Relaxed crystal structures

Mg3As2 (Ia-3), relaxed in r2SCAN:
{"group": "Ia-3", "cell": {"a": 12.343}, "sites": [["Mg", "48e", 0.1051, 0.1356, 0.6295], ["As", "8a", 0, 0, 0], ["As", "24d", 0.272, 0, 0.25]]}
